Relaxed structures from a DFT study of these cases:
- bulk polar (Pca21) HfO2; stress-free
- bulk bcc Mo; stress-free
- a shorted capacitor of polar (Pca21) HfO2 (001) between Mo(110) electrodes; 8 cation planes thick, bcc Mo strained to fit the film, abrupt single-domain model

They can include metastable forms, forms that only their symmetry keeps from distorting, and reference structures, such as a clean host or a free molecule. Many lattices were held, and may come from another functional. Learned potentials proposed many of the starting structures, and made any amorphous part.

A periodic stack of film and electrode (48 Hf, 55 Mo and 96 O atoms), relaxed in r2SCAN+rVV10 with its third lattice vector free:
199
Lattice="5.2214 0 0 0 15.0354 0 -0.7229 1.2642 31.6237" pbc="T T T"
Hf 5.077 9.989 0.044
O 0.79 6.604 0.543
O 3.365 0.955 0.645
O 3.362 10.967 0.637
O 0.764 1.557 0.698
O 3.441 5.975 0.764
O 0.816 11.584 0.781
O 1.435 8.95 1.08
O 3.986 13.548 1.129
O 1.382 14.041 1.146
O 3.989 3.523 1.164
O 1.382 4.022 1.166
O 4.032 8.585 1.193
Hf 0.19 7.555 2.421
Hf 2.77 9.962 2.446
Hf 2.787 14.982 2.434
Hf 0.185 2.585 2.454
Hf 2.807 4.898 2.486
Hf 0.181 12.641 2.471
O 4.546 0.895 3.144
O 1.941 6.617 3.118
O 4.527 10.925 3.126
O 1.941 1.629 3.16
O 4.56 5.894 3.172
O 1.923 11.642 3.184
O 1.212 8.962 3.643
O 3.862 3.543 3.716
O 1.246 3.964 3.711
O 3.83 8.575 3.681
O 3.838 13.595 3.685
O 1.24 14.006 3.694
Hf 2.447 2.597 4.994
Hf 5.066 4.916 4.996
Hf 2.454 7.604 4.957
Hf 5.055 9.936 4.951
Hf 2.448 12.629 4.98
Hf 5.057 14.955 4.976
O 3.301 5.893 5.643
O 0.697 6.636 5.638
O 3.308 10.911 5.638
O 0.687 11.651 5.639
O 3.303 0.886 5.652
O 0.69 1.629 5.656
O 3.997 3.55 6.24
O 1.389 3.972 6.241
O 4.003 8.562 6.207
O 1.393 8.984 6.191
O 4 13.579 6.219
O 1.386 14 6.221
Hf 0.187 2.6 7.509
Hf 2.799 4.925 7.504
Hf 0.186 7.608 7.479
Hf 2.795 9.934 7.475
Hf 0.182 12.62 7.485
Hf 2.792 14.951 7.494
O 1.948 6.646 8.144
O 4.552 10.903 8.144
O 1.946 11.655 8.139
O 4.556 0.881 8.155
O 1.947 1.634 8.163
O 4.562 5.889 8.15
O 3.855 8.56 8.731
O 1.246 8.985 8.724
O 3.857 13.576 8.738
O 1.244 13.996 8.737
O 3.861 3.55 8.759
O 1.252 3.976 8.763
Hf 2.447 2.607 10.025
Hf -0.165 4.922 10.022
Hf 2.446 7.607 9.999
Hf -0.166 9.93 9.991
Hf 2.447 12.622 9.993
Hf -0.161 14.954 10.004
O 0.674 6.657 10.639
O 3.291 10.897 10.648
O 0.677 11.661 10.639
O 3.289 0.873 10.652
O 0.679 1.645 10.665
O 3.285 5.877 10.652
O 1.377 8.988 11.247
O 1.386 13.999 11.249
O 3.991 3.543 11.281
O 1.379 3.982 11.294
O 3.992 8.557 11.252
O 3.989 13.575 11.255
Hf 0.199 2.604 12.54
Hf 2.813 4.934 12.539
Hf 0.187 7.599 12.511
Hf 2.796 9.926 12.499
Hf 0.184 12.619 12.491
Hf 2.799 14.957 12.51
O 4.594 0.841 13.121
O 1.984 1.67 13.142
O 4.606 5.841 13.115
O 1.986 6.694 13.101
O 4.562 10.89 13.137
O 1.95 11.666 13.126
O 3.896 3.529 13.805
O 1.284 3.998 13.843
O 3.862 8.548 13.773
O 1.252 9.006 13.771
O 3.873 13.555 13.784
O 1.261 13.997 13.758
Hf 2.449 2.621 15.045
Hf 2.408 7.645 15.011
Hf -0.196 9.939 15.008
Hf 2.431 12.582 14.989
Hf -0.167 14.92 14.989
Hf -0.168 4.929 15.051
O 3.229 5.857 15.485
O 0.628 6.715 15.492
O 3.287 0.843 15.556
O 0.659 1.665 15.557
O 3.227 10.841 15.59
O 0.635 11.665 15.625
O 3.931 3.603 16.329
O 3.944 8.533 16.324
O 1.277 9.05 16.33
O 1.366 13.908 16.279
O 3.934 13.598 16.355
O 1.335 3.927 16.47
Hf 2.795 5.08 17.449
Hf 0.059 2.483 17.476
Hf 0.185 7.603 17.482
Hf 2.809 9.823 17.542
Hf 0.147 12.637 17.509
Hf 2.725 14.962 17.478
O 4.744 5.728 17.771
O 2.116 6.953 17.751
O 0.861 15.722 17.927
O 3.421 1.743 17.97
O 4.188 11.146 18.005
O 1.552 11.302 18.34
Mo -0.31 5.667 19.901
Mo 2.188 7.244 19.877
Mo 0.781 15.309 19.947
Mo 3.258 1.726 20.031
Mo 4.468 8.536 20.1
Mo 1.561 9.887 20.071
Mo 4.112 11.272 20.122
Mo 1.424 12.65 20.058
Mo 3.728 13.989 20.118
Mo 2.671 4.412 20.227
Mo 0.314 3.094 20.261
Mo 1.231 5.174 22.239
Mo 3.606 6.498 22.204
Mo 0.752 7.822 22.182
Mo 3.103 9.211 22.218
Mo 0.282 10.594 22.237
Mo 2.666 11.948 22.238
Mo -0.146 13.327 22.245
Mo 2.209 14.689 22.238
Mo 4.581 0.989 22.25
Mo 1.729 2.326 22.267
Mo 4.088 3.755 22.278
Mo 3.165 1.681 24.437
Mo 0.307 3.053 24.426
Mo 2.658 4.443 24.406
Mo -0.192 5.82 24.405
Mo 2.182 7.188 24.415
Mo 4.553 8.526 24.415
Mo 1.719 9.887 24.409
Mo 4.103 11.263 24.433
Mo 1.255 12.631 24.444
Mo 3.626 13.982 24.439
Mo 0.782 15.345 24.433
Mo 1.706 2.366 26.588
Mo 4.121 3.748 26.594
Mo 1.262 5.11 26.579
Mo 3.598 6.491 26.61
Mo 0.763 7.87 26.63
Mo 3.135 9.173 26.649
Mo 0.272 10.545 26.605
Mo 2.643 11.92 26.632
Mo -0.173 13.347 26.67
Mo 2.193 14.689 26.654
Mo 4.549 16.037 26.663
Mo 2.645 4.325 28.642
Mo -0.085 5.848 28.644
Mo 3.113 1.785 28.738
Mo 4.142 11.245 28.729
Mo 1.346 12.562 28.685
Mo 0.212 3.041 28.849
Mo 1.683 9.765 28.831
Mo 0.782 15.514 28.844
Mo 2.23 7.055 28.887
Mo 4.429 8.36 28.889
Mo 3.586 13.874 28.912
O 0.573 11.194 30.095
O 2.613 15.391 30.236
O 3.347 9.954 30.251
O -0.003 4.627 30.36
O 2.554 5.471 30.403
O -0.093 14.551 30.44
Hf 4.306 6.156 31.525
Hf 1.685 3.896 31.565
Hf 1.842 8.808 31.61
Hf 1.695 13.898 31.559
Hf 4.31 16.229 31.562
